Relaxed point defects in AgCuHgSiSe4 (I-4)

Each is one defect in a periodic cell, named by the atoms that it adds and removes. Nearby atoms may have rearranged, and its site needn't be the most stable one. Unless it was free, the lattice is the bulk crystal's, which may come from another functional.

Cu in place of one Se atom (Ag6Cu7Hg6Se23Si6, charge +3), relaxed in r2SCAN:
48
Lattice="2.9323 -8.797 -5.6034 2.9323 8.797 -5.6034 8.797 -2.9323 5.6034" pbc="T T T"
Hg 5.974 -3.121 -8.529
Si 8.777 -0.061 -8.4
Se 7.439 -1.351 -7.05
Se 4.293 -4.585 -6.984
Se 4.3 1.23 -7.05
Cu 5.572 -0.423 -6.018
Ag 3.133 -2.62 -5.568
Cu 5.663 -5.756 -5.455
Ag 8.817 -2.967 -5.535
Cu 5.857 5.767 -5.548
Se 10.669 -1.6 -4.329
Se 4.762 4.068 -4.269
Se 4.623 -7.47 -4.17
Se 13.009 -4.38 -4.213
Se 7.054 -4.293 -4.159
Se 4.767 -1.194 -3.965
Si 11.784 -2.984 -2.854
Hg 2.916 -5.841 -2.842
Si 5.865 -2.882 -2.817
Hg 8.744 5.792 -2.781
Hg 8.787 -5.929 -2.703
Hg 9.115 -0.217 -2.726
Si 5.814 2.745 -2.694
Hg 2.51 0.116 -2.581
Cu 6.225 0.439 -2.558
Se 10.262 1.837 -1.552
Se 10.369 -10.029 -1.456
Se 7.256 -7.723 -1.354
Se 4.47 -4.083 -1.436
Se 10.327 -4.075 -1.444
Se 7.203 -1.589 -1.382
Se 7.192 4.061 -1.384
Se 1.352 -1.864 -1.33
Se 4.256 1.782 -1.246
Ag 6.286 -5.583 -0.434
Ag 11.671 0.141 -0.196
Cu 8.966 -8.774 -0.008
Cu 8.872 -2.784 -0.037
Cu 8.781 2.99 0.008
Ag 5.732 0.106 0.124
Se 10.122 -7.141 1.287
Se 7.661 -4.361 1.373
Se 4.102 -1.446 1.409
Se 10.043 -1.235 1.357
Se 7.59 1.423 1.398
Si 8.83 -5.85 2.678
Si 8.778 0.041 2.798
Ag 8.801 -2.941 5.567

Cu in place of one Se atom (Ag6Cu7Hg6Se23Si6, charge -1), loosely relaxed in r2SCAN:
48
Lattice="2.9323 -8.797 -5.6034 2.9323 8.797 -5.6034 8.797 -2.9323 5.6034" pbc="T T T"
Hg 5.962 -3.107 -8.582
Si 8.847 -0.049 -8.385
Hg 5.75 2.938 -8.22
Se 4.246 -4.587 -6.964
Se 7.556 -1.403 -7.045
Se 4.348 1.101 -6.851
Cu 6.003 -0.235 -5.704
Ag 2.957 8.739 -5.568
Cu 11.814 -0.07 -5.499
Cu 5.91 5.832 -5.51
Ag 9.035 -2.942 -5.418
Cu 5.574 -5.662 -5.279
Hg 8.21 0.867 -4.352
Se 12.954 -4.418 -4.173
Se 4.773 4.119 -4.221
Se 7.09 -4.274 -4.112
Se 4.714 -1.528 -4.106
Se 4.578 -7.452 -4.029
Se 10.615 -1.479 -3.999
Cu 5.878 0.378 -3.157
Hg 8.962 -5.878 -2.883
Si 11.802 -2.955 -2.795
Si 11.741 2.925 -2.768
Si 5.939 -2.924 -2.676
Si 5.743 2.595 -2.675
Hg 8.698 5.735 -2.691
Hg 2.934 0.127 -2.529
Se 7.335 -1.535 -1.566
Se 10.261 1.68 -1.634
Se 7.434 -7.692 -1.479
Se 10.368 -10.054 -1.377
Se 10.286 -4.03 -1.405
Se 7.173 3.977 -1.364
Se 4.534 -4.157 -1.314
Se 1.444 -1.784 -1.347
Se 4.193 1.952 -1.029
Ag 6.273 -5.755 -0.224
Ag 5.795 0.058 -0.23
Ag 11.638 -5.74 -0.058
Ag 11.654 0.149 -0.088
Cu 8.866 2.858 -0.078
Cu 8.754 -2.711 -0.011
Se 10.071 -7.21 1.424
Se 7.692 -4.374 1.446
Se 4.199 -1.385 1.405
Se 7.644 1.296 1.352
Se 10.073 -1.337 1.454
Si 8.8 -0.024 2.844

Cu in place of one Si atom (Ag6Cu7Hg6Se24Si5, charge -3), relaxed in r2SCAN:
48
Lattice="2.9323 -8.797 -5.6034 2.9323 8.797 -5.6034 8.797 -2.9323 5.6034" pbc="T T T"
Hg 6.067 -3.05 -8.64
Si 8.802 -0.045 -8.408
Hg 5.851 2.897 -8.306
Se 4.334 -4.629 -7.032
Se 7.411 -1.229 -7.034
Se 4.273 1.176 -6.924
Cu 5.821 -5.882 -5.608
Ag 2.94 -2.925 -5.596
Ag 8.808 -2.931 -5.579
Ag 14.626 -2.916 -5.571
Cu 5.892 -0.032 -5.628
Ag 8.764 2.912 -5.583
Se 4.728 4.278 -4.353
Se 7.041 1.515 -4.296
Se 7.023 -4.325 -4.201
Se 10.597 -1.56 -4.189
Se 4.657 -1.545 -4.18
Se 4.639 -7.418 -4.147
Se 12.962 -4.343 -4.122
Hg 8.71 0.049 -3.089
Hg 8.83 -5.896 -2.889
Si 5.854 -2.921 -2.802
Si 11.756 -2.945 -2.779
Cu 5.859 2.902 -2.777
Hg 3.019 0.094 -2.549
Hg 8.749 5.753 -2.534
Se 1.322 -1.69 -1.459
Se 10.299 1.744 -1.49
Se 10.368 -9.953 -1.423
Se 7.26 -7.597 -1.432
Se 4.467 -4.088 -1.386
Se 10.33 -4.125 -1.41
Se 7.258 -1.727 -1.432
Se 4.471 1.741 -1.276
Se 7.237 4.117 -1.301
Cu 2.859 -2.867 -0.056
Cu 8.809 -8.764 -0.022
Cu 8.79 -2.898 -0.015
Ag 5.838 -0.029 0.019
Ag 11.668 0.08 0.018
Cu 8.841 2.994 -0.02
Se 10.007 -7.253 1.421
Se 7.593 -4.469 1.367
Se 4.121 -1.426 1.436
Se 10.002 -1.389 1.419
Se 7.656 1.371 1.354
Si 8.755 -5.857 2.76
Si 8.842 0.016 2.787

Cu in place of one Si atom (Ag6Cu7Hg6Se24Si5, charge -2, atomic moments summing to 0.8 μB), relaxed in r2SCAN:
48
Lattice="2.9323 -8.797 -5.6034 2.9323 8.797 -5.6034 8.797 -2.9323 5.6034" pbc="T T T"
Hg 6.062 -3.059 -8.599
Si 8.804 -0.038 -8.399
Hg 5.85 2.911 -8.302
Se 4.347 -4.641 -7.023
Se 7.412 -1.236 -7.024
Se 4.267 1.181 -6.943
Cu 5.814 -5.9 -5.586
Ag 2.942 -2.923 -5.603
Ag 8.813 -2.938 -5.579
Ag 14.624 -2.918 -5.575
Cu 5.885 -0.032 -5.646
Ag 8.78 2.929 -5.598
Se 4.725 4.271 -4.36
Se 7.036 1.533 -4.335
Se 7.033 -4.327 -4.203
Se 10.577 -1.553 -4.19
Se 4.657 -1.539 -4.182
Se 4.626 -7.428 -4.132
Se 12.96 -4.346 -4.13
Hg 8.694 0.056 -3.058
Hg 8.829 -5.901 -2.884
Si 5.862 -2.917 -2.811
Si 11.742 -2.947 -2.785
Cu 5.868 2.897 -2.786
Hg 3.013 0.081 -2.563
Hg 8.777 5.769 -2.554
Se 10.291 1.741 -1.481
Se 10.372 -9.95 -1.414
Se 7.262 -7.592 -1.421
Se 4.477 -4.078 -1.391
Se 10.323 -4.131 -1.416
Se 1.325 -1.702 -1.44
Se 7.26 -1.713 -1.43
Se 4.459 1.745 -1.287
Se 7.256 4.132 -1.32
Cu 8.809 -8.767 -0.019
Cu 2.864 -2.872 -0.046
Cu 8.791 -2.894 -0.019
Ag 5.82 -0.033 0.018
Ag 11.658 0.08 0.009
Cu 8.838 2.989 -0.022
Se 10.01 -7.255 1.421
Se 7.602 -4.461 1.378
Se 4.123 -1.429 1.447
Se 10.011 -1.399 1.423
Se 7.648 1.364 1.352
Si 8.763 -5.862 2.763
Si 8.844 0.011 2.786

Hg in place of one Se atom (Ag6Cu6Hg7Se23Si6, charge +1, atomic moments summing to 0.7 μB), relaxed in r2SCAN:
48
Lattice="2.9323 -8.797 -5.6034 2.9323 8.797 -5.6034 8.797 -2.9323 5.6034" pbc="T T T"
Ag 5.845 -0.026 -11.167
Hg 5.823 -2.956 -8.362
Si 8.789 -0.03 -8.405
Hg 5.849 2.93 -8.377
Se 4.273 -4.67 -6.962
Se 7.497 -1.301 -6.975
Se 4.289 1.198 -6.949
Cu 5.704 -0.338 -5.848
Cu 5.796 -5.849 -5.552
Ag 2.942 -2.87 -5.571
Cu 5.838 5.888 -5.604
Ag 8.792 -2.972 -5.391
Se 4.637 -7.439 -4.158
Se 12.926 -4.378 -4.179
Se 10.687 -1.636 -4.243
Hg 7.097 1.345 -4.222
Se 4.596 4.374 -4.231
Se 7.021 -4.358 -4.126
Se 4.649 -1.51 -4.1
Hg 8.833 -5.909 -2.764
Si 11.763 -3.001 -2.76
Si 5.873 -2.928 -2.752
Hg 8.973 -0.176 -2.841
Si 11.713 2.923 -2.792
Si 5.756 3.024 -2.785
Hg 2.869 0.077 -2.689
Hg 8.763 5.865 -2.708
Se 10.36 -10.008 -1.386
Se 7.283 -7.688 -1.384
Se 4.458 -4.129 -1.351
Se 10.307 -4.114 -1.371
Se 1.363 -1.733 -1.388
Se 7.22 -1.686 -1.363
Se 10.303 1.743 -1.414
Se 7.175 4.16 -1.36
Se 4.433 1.794 -1.347
Ag 6.033 -5.822 -0.192
Cu 8.88 -8.787 0.021
Cu 8.713 -2.93 0.013
Ag 5.8 0.03 0.048
Ag 11.652 0.021 0.041
Cu 8.746 2.951 -0.025
Se 10.011 -7.227 1.423
Se 7.542 -4.493 1.444
Se 4.117 -1.405 1.417
Se 9.951 -1.403 1.41
Se 7.598 1.373 1.398
Si 8.783 -0.008 2.806

Si in place of one Se atom (Ag6Cu6Hg6Se23Si7, charge -2), relaxed in r2SCAN:
48
Lattice="2.9323 -8.797 -5.6034 2.9323 8.797 -5.6034 8.797 -2.9323 5.6034" pbc="T T T"
Hg 5.861 -3.008 -8.454
Si 8.815 -0.034 -8.396
Hg 5.868 2.885 -8.273
Se 4.266 -4.672 -6.986
Se 7.411 -1.244 -7.039
Se 4.293 1.123 -6.983
Cu 5.808 -5.837 -5.569
Ag 14.633 -2.917 -5.605
Cu 5.907 -0.008 -5.63
Ag 2.979 2.941 -5.568
Ag 8.789 -2.895 -5.495
Ag 8.751 2.921 -5.361
Si 6.958 1.599 -4.474
Se 4.666 -7.451 -4.175
Se 7.032 -4.327 -4.176
Se 12.932 -4.343 -4.205
Se 4.688 -1.568 -4.211
Se 10.546 -1.51 -4.172
Se 4.703 4.353 -4.188
Hg 8.485 0.25 -3.13
Si 11.711 -2.93 -2.857
Si 5.936 2.858 -2.874
Hg 8.817 -5.95 -2.837
Si 5.851 -2.947 -2.77
Si 11.776 2.918 -2.758
Hg 8.786 5.719 -2.769
Hg 3.052 0.029 -2.743
Se 10.332 -4.147 -1.459
Se 10.318 -9.991 -1.437
Se 7.218 -7.569 -1.378
Se 4.505 -4.16 -1.373
Se 7.228 -1.776 -1.39
Se 1.432 -1.689 -1.394
Se 10.409 1.725 -1.413
Se 4.456 1.821 -1.35
Se 7.19 4.134 -1.338
Ag 5.866 0.029 -0.056
Cu 8.849 2.959 -0.096
Cu 8.792 -8.761 -0.014
Ag 11.695 -5.823 0.036
Cu 2.967 -2.904 -0.021
Cu 8.826 -2.916 -0.049
Se 7.673 1.361 1.346
Se 10.025 -7.271 1.444
Se 7.702 -4.477 1.411
Se 4.182 -1.389 1.421
Se 10.026 -1.407 1.414
Si 8.805 -0.03 2.78

Si in place of one Se atom (Ag6Cu6Hg6Se23Si7, charge -1, atomic moments summing to 0.6 μB), relaxed in r2SCAN:
48
Lattice="2.9323 -8.797 -5.6034 2.9323 8.797 -5.6034 8.797 -2.9323 5.6034" pbc="T T T"
Hg 5.841 -2.99 -8.46
Si 8.809 -0.04 -8.425
Hg 5.857 2.897 -8.337
Se 7.439 -1.273 -7.057
Se 4.271 -4.666 -6.993
Se 4.289 1.151 -7.007
Cu 5.945 0.009 -5.701
Cu 5.813 -5.834 -5.587
Ag 14.64 -2.939 -5.588
Ag 8.728 2.83 -5.557
Ag 2.969 -2.865 -5.527
Ag 8.804 -2.911 -5.48
Ag 2.962 2.893 -5.528
Si 6.955 1.55 -4.399
Se 4.667 -7.443 -4.19
Se 7.039 -4.337 -4.171
Se 12.907 -4.34 -4.206
Se 4.747 -1.499 -4.186
Se 4.682 4.339 -4.2
Se 10.534 -1.506 -4.149
Hg 8.621 0.358 -3.075
Hg 8.84 -5.899 -2.821
Si 5.893 -2.922 -2.761
Si 11.701 -2.938 -2.838
Si 5.905 2.898 -2.839
Si 11.753 2.918 -2.776
Hg 2.999 0.041 -2.726
Hg 8.787 5.795 -2.741
Se 10.33 -9.995 -1.405
Se 7.258 -7.621 -1.422
Se 4.478 -4.135 -1.397
Se 10.343 -4.143 -1.407
Se 1.412 -1.696 -1.41
Se 7.286 -1.737 -1.423
Se 10.44 1.725 -1.36
Se 4.473 1.801 -1.357
Se 7.216 4.138 -1.346
Ag 5.874 -0.009 -0.061
Cu 8.822 2.926 -0.066
Cu 8.803 -8.78 0.011
Cu 8.757 -2.96 -0.017
Cu 2.942 -2.904 -0.018
Se 10.024 -7.244 1.413
Se 7.59 -4.536 1.409
Se 4.168 -1.395 1.396
Se 9.978 -1.431 1.414
Se 7.63 1.354 1.367
Si 8.793 -0.028 2.79

Si in place of one Ag atom (Ag5Cu6Hg6Se24Si7, charge +3), relaxed in r2SCAN:
48
Lattice="2.9323 -8.797 -5.6034 2.9323 8.797 -5.6034 8.797 -2.9323 5.6034" pbc="T T T"
Si 8.792 -0.13 -8.421
Hg 6.185 -3.192 -8.193
Hg 5.579 3.198 -8.216
Se 4.336 -4.63 -6.959
Se 7.398 -1.206 -6.963
Se 4.338 1.217 -7.017
Cu 5.729 -5.967 -5.604
Cu 5.86 0.034 -5.587
Ag 2.935 2.926 -5.559
Ag 8.676 -3.005 -5.495
Se 4.474 -7.567 -4.298
Se 13.145 -4.196 -4.33
Se 10.498 -1.529 -4.279
Se 6.935 -4.432 -4.17
Se 4.665 -1.569 -4.248
Se 7.087 1.543 -4.201
Se 4.767 4.262 -4.247
Hg 3.191 0.204 -2.968
Si 11.762 -2.809 -2.896
Hg 8.57 5.601 -2.926
Hg 8.801 -5.884 -2.831
Si 5.828 -2.952 -2.808
Hg 8.746 -0.046 -2.812
Si 5.91 2.894 -2.77
Si 11.554 2.983 -2.802
Se 10.458 -4.138 -1.553
Se 7.201 -7.61 -1.467
Se 4.392 -4.067 -1.376
Se 7.235 -1.786 -1.406
Se 10.316 1.693 -1.406
Se 10.479 -10.137 -1.269
Se 1.238 -1.529 -1.311
Se 4.523 1.758 -1.318
Se 7.21 4.089 -1.27
Cu 8.882 -2.975 -0.164
Cu 8.792 -8.813 -0.053
Ag 5.849 -5.828 -0.011
Ag 11.69 -5.837 0.016
Cu 2.866 -2.765 -0.016
Ag 6.003 0.043 0.001
Cu 8.912 2.96 0.027
Se 9.873 -7.114 1.369
Se 7.581 -4.389 1.352
Se 10.017 -1.468 1.377
Se 4.207 -1.369 1.368
Se 7.713 1.359 1.475
Si 8.953 -0.038 2.81
Si 8.796 -2.927 5.596

Si in place of one Cu atom (Ag6Cu5Hg6Se24Si7, charge +3), loosely relaxed in r2SCAN:
48
Lattice="2.9323 -8.797 -5.6034 2.9323 8.797 -5.6034 8.797 -2.9323 5.6034" pbc="T T T"
Hg 5.645 -3.249 -8.533
Se 4.42 1.182 -6.991
Se 4.231 -4.754 -6.92
Se 7.34 -1.202 -6.91
Cu 5.882 -5.907 -5.624
Si 5.855 -0.001 -5.591
Ag 2.964 2.958 -5.593
Ag 8.873 -2.963 -5.503
Se 4.636 -7.423 -4.2
Se 12.997 -4.393 -4.228
Se 7.076 -4.342 -4.22
Se 10.736 -1.629 -4.219
Se 4.648 -1.451 -4.239
Se 7.056 1.484 -4.247
Se 4.68 4.341 -4.232
Hg 3.203 -5.574 -3.009
Si 6.011 -2.873 -2.852
Hg 8.822 -5.925 -2.822
Si 11.774 -3.106 -2.789
Si 5.758 2.906 -2.815
Hg 8.839 5.781 -2.764
Si 5.853 -8.699 -2.731
Hg 9.144 -0.258 -2.608
Hg 2.647 0.247 -2.612
Se 10.308 -10.018 -1.434
Se 10.294 -4.126 -1.404
Se 4.533 -3.91 -1.421
Se 1.368 -1.741 -1.426
Se 7.239 -1.601 -1.398
Se 4.497 1.661 -1.364
Se 10.36 1.757 -1.43
Se 7.211 4.06 -1.447
Se 7.232 -7.546 -1.331
Cu 8.835 -8.76 -0.059
Ag 5.773 -5.8 -0.083
Ag 11.704 -5.809 -0.037
Cu 8.727 -2.886 -0.049
Cu 2.918 -2.841 -0.009
Cu 8.789 2.94 -0.039
Ag 5.766 -0.09 0.233
Se 7.583 -4.498 1.331
Se 9.936 -1.331 1.317
Se 10.008 -7.257 1.371
Se 7.591 1.386 1.364
Se 4.005 -1.427 1.576
Si 8.794 -5.853 2.734
Si 8.737 -0.013 2.775
Ag 8.789 -2.924 5.549

Si in place of one Hg atom (Ag6Cu6Hg5Se24Si7, charge +2), relaxed in r2SCAN:
48
Lattice="2.9323 -8.797 -5.6034 2.9323 8.797 -5.6034 8.797 -2.9323 5.6034" pbc="T T T"
Hg 5.881 -2.945 -8.387
Si 8.782 0.018 -8.322
Se 4.52 1.419 -7.125
Se 4.279 -4.651 -7.045
Se 7.39 -1.172 -6.961
Ag 2.954 -8.698 -5.606
Cu 5.8 -5.812 -5.621
Ag 8.78 -2.935 -5.585
Cu 5.877 0.106 -5.621
Ag 2.966 2.918 -5.586
Ag 8.707 2.935 -5.568
Cu 5.799 5.829 -5.624
Se 4.655 -1.539 -4.251
Se 7.076 -4.369 -4.196
Se 12.983 -4.296 -4.238
Se 10.531 -1.513 -4.218
Se 4.665 4.299 -4.164
Se 4.498 -7.201 -4.062
Se 7.051 1.526 -4.107
Si 5.824 -2.982 -2.902
Si 11.794 -2.885 -2.905
Si 2.943 -5.864 -2.817
Hg 8.919 -5.86 -2.767
Hg 2.943 0.03 -2.799
Hg 8.806 5.808 -2.837
Hg 8.74 -0.093 -2.747
Si 5.837 2.926 -2.749
Si 11.761 2.874 -2.74
Se 10.339 -10.015 -1.512
Se 4.258 -4.317 -1.524
Se 7.263 -7.549 -1.366
Se 10.474 -4.018 -1.397
Se 7.108 -1.866 -1.354
Se 1.382 -1.713 -1.39
Se 10.348 1.691 -1.391
Se 7.255 4.157 -1.388
Se 4.446 1.736 -1.341
Cu 8.858 -8.819 -0.054
Ag 11.697 -5.887 0.019
Cu 8.787 -2.958 -0.046
Cu 8.818 2.96 -0.041
Ag 5.853 -0.019 0.051
Se 7.713 -4.629 1.338
Se 9.997 -1.411 1.34
Se 7.623 1.398 1.344
Se 4.008 -1.325 1.388
Se 10.195 -7.475 1.51
Si 8.819 -0.004 2.724

Si in place of one Hg atom (Ag6Cu6Hg5Se24Si7, charge +1, atomic moments summing to 0.6 μB), loosely relaxed in r2SCAN:
48
Lattice="2.9323 -8.797 -5.6034 2.9323 8.797 -5.6034 8.797 -2.9323 5.6034" pbc="T T T"
Hg 5.883 -2.935 -8.369
Si 8.832 -0.026 -8.35
Se 4.495 1.385 -7.131
Se 4.302 -4.661 -7.013
Se 7.414 -1.18 -6.965
Ag 2.95 -8.697 -5.594
Cu 5.813 -5.851 -5.589
Ag 8.791 -2.935 -5.574
Cu 5.878 0.103 -5.632
Ag 2.967 2.915 -5.604
Ag 8.689 2.926 -5.593
Cu 5.803 5.814 -5.637
Se 7.069 -4.358 -4.19
Se 12.974 -4.295 -4.221
Se 4.665 -1.537 -4.245
Se 10.545 -1.524 -4.211
Se 4.661 4.293 -4.166
Se 4.614 -7.337 -4.066
Se 7.05 1.526 -4.113
Si 2.943 -5.869 -2.942
Si 5.815 -2.983 -2.877
Si 11.796 -2.885 -2.87
Hg 8.886 -5.869 -2.764
Hg 2.932 0.013 -2.793
Si 11.715 2.921 -2.764
Hg 8.77 -0.078 -2.735
Si 5.847 2.929 -2.749
Se 10.333 -10.004 -1.479
Se 4.283 -4.29 -1.54
Se 7.262 -7.576 -1.363
Se 10.453 -4.04 -1.397
Se 7.129 -1.837 -1.368
Se 1.36 -1.711 -1.386
Se 4.447 1.732 -1.359
Se 10.336 1.724 -1.381
Se 7.245 4.151 -1.388
Cu 8.859 -8.793 -0.021
Ag 11.703 -5.89 0.03
Cu 8.798 -2.939 -0.046
Ag 5.861 0.004 0.044
Cu 8.803 2.971 -0.019
Se 7.652 -4.574 1.331
Se 4.068 -1.381 1.376
Se 9.992 -1.394 1.362
Se 7.628 1.392 1.377
Se 10.073 -7.338 1.509
Hg 5.875 -2.992 2.671
Si 8.811 -0.007 2.769

Hg in place of one Ag atom (Ag15Cu16Hg17Se64Si16, charge +1), relaxed in r2SCAN:
128
Lattice="0 -11.7294 -11.2068 -11.7294 0 -11.2068 11.7294 0 -11.2068" pbc="T T T"
Si -2.934 -11.703 -30.786
Se -1.529 -10.522 -29.409
Cu -5.843 -11.725 -28.003
Cu 0 -11.719 -27.978
Cu 5.844 -11.716 -28.01
Ag 2.931 -8.801 -28.016
Se -4.669 -10.168 -26.603
Se 1.193 -10.168 -26.605
Se -1.174 -7.428 -26.62
Si -5.849 -8.793 -25.18
Si 0 -8.801 -25.183
Si 5.863 -8.798 -25.182
Si -0.021 -2.943 -25.186
Se -7.243 -9.976 -23.786
Se -1.399 -9.989 -23.808
Se 4.463 -9.991 -23.818
Se -4.471 -7.593 -23.798
Se 1.388 -7.599 -23.806
Se -1.409 -4.134 -23.819
Ag -0.006 -11.726 -22.427
Ag 5.841 -11.716 -22.418
Cu -2.926 -8.782 -22.39
Cu 2.928 -8.789 -22.396
Cu 8.774 -8.788 -22.392
Ag -0.014 -5.865 -22.435
Cu -2.932 -2.935 -22.402
Se -4.106 -10.367 -21.019
Se 1.758 -10.372 -21.019
Se 7.604 -10.357 -21.009
Se -9.985 -10.313 -20.966
Se -7.605 -7.239 -21.001
Se -1.735 -7.232 -21.001
Se 4.129 -7.239 -21.014
Se -4.108 -4.501 -21.015
Se 1.772 -4.523 -21.04
Se -1.736 -1.427 -20.954
Hg -5.831 -8.802 -19.688
Hg 0.019 -8.817 -19.677
Hg 5.857 -8.79 -19.643
Si -8.792 -5.866 -19.582
Si -2.928 -5.87 -19.582
Si 2.944 -5.881 -19.584
Si 8.789 -5.856 -19.581
Hg 0.079 -3.052 -19.587
Si 2.936 -0.034 -19.579
Se -7.422 -10.526 -18.228
Se -1.544 -10.525 -18.208
Se 4.334 -10.538 -18.203
Se -4.332 -7.052 -18.209
Se 1.536 -7.064 -18.215
Se 7.401 -7.058 -18.205
Se -10.182 -7.048 -18.182
Se -7.404 -4.668 -18.205
Se -1.551 -4.677 -18.177
Se 4.315 -4.666 -18.203
Se -4.318 -1.201 -18.232
Se 1.522 -1.205 -18.204
Cu -0.006 -11.715 -16.81
Ag -2.936 -8.785 -16.843
Ag 2.932 -8.795 -16.836
Ag 8.792 -8.791 -16.812
Cu -5.864 -5.851 -16.792
Cu 0.006 -5.872 -16.782
Cu 5.86 -5.852 -16.791
Ag -2.945 -2.924 -16.811
Ag 2.924 -2.933 -16.812
Se -4.689 -10.154 -15.431
Se 1.197 -10.174 -15.409
Se -7.038 -7.435 -15.421
Se -1.185 -7.446 -15.398
Se 4.687 -7.442 -15.413
Se -10.531 -4.292 -15.385
Se -4.675 -4.304 -15.406
Se 1.189 -4.312 -15.398
Se 7.053 -4.299 -15.401
Se -7.031 -1.588 -15.438
Se -1.179 -1.574 -15.412
Se 4.684 -1.571 -15.411
Hg 8.684 -0.098 -14.15
Hg 3.054 -11.656 -14.145
Hg -8.784 -5.906 -14.056
Hg -2.918 -5.852 -14.056
Hg 2.966 -5.86 -14.085
Hg 8.783 -5.899 -14.088
Hg -2.912 -0.007 -14.063
Hg 2.936 -0.023 -14.064
Si 0.029 -8.793 -13.982
Si -5.857 -2.94 -13.975
Si 0.006 -2.937 -13.976
Si 5.854 -2.945 -13.974
Se -1.461 -9.99 -12.657
Se -4.468 -7.594 -12.613
Se 1.4 -7.59 -12.608
Se -7.265 -4.134 -12.613
Se -1.397 -4.124 -12.602
Se 4.463 -4.134 -12.596
Se -10.273 -1.74 -12.649
Se -4.475 -1.731 -12.605
Se 1.389 -1.734 -12.599
Se 7.23 -1.747 -12.576
Hg -0.01 -11.728 -11.243
Cu 2.933 -8.774 -11.193
Ag -5.87 -5.866 -11.229
Ag 0 -5.856 -11.228
Ag 5.86 -5.862 -11.217
Cu -8.768 -2.925 -11.178
Cu -2.934 -2.917 -11.189
Cu 2.924 -2.923 -11.188
Ag -5.862 -0.004 -11.21
Se -1.761 -7.216 -9.823
Se -4.117 -4.502 -9.821
Se 1.751 -4.507 -9.808
Se -7.591 -1.382 -9.785
Se -1.744 -1.37 -9.802
Se 4.117 -1.372 -9.8
Hg 5.852 -2.954 -8.488
Hg 0.002 -2.94 -8.471
Hg -0.058 -8.7 -8.387
Hg -5.832 -2.973 -8.434
Si -2.929 -0.006 -8.372
Si 2.935 -0.003 -8.369
Se -1.544 -4.661 -7.003
Se -4.338 -1.191 -7.002
Se 1.529 -1.195 -7.003
Cu -0.003 -5.837 -5.577
Ag -2.944 -2.928 -5.625
Ag 2.92 -2.934 -5.635
Se -1.183 -1.562 -4.208
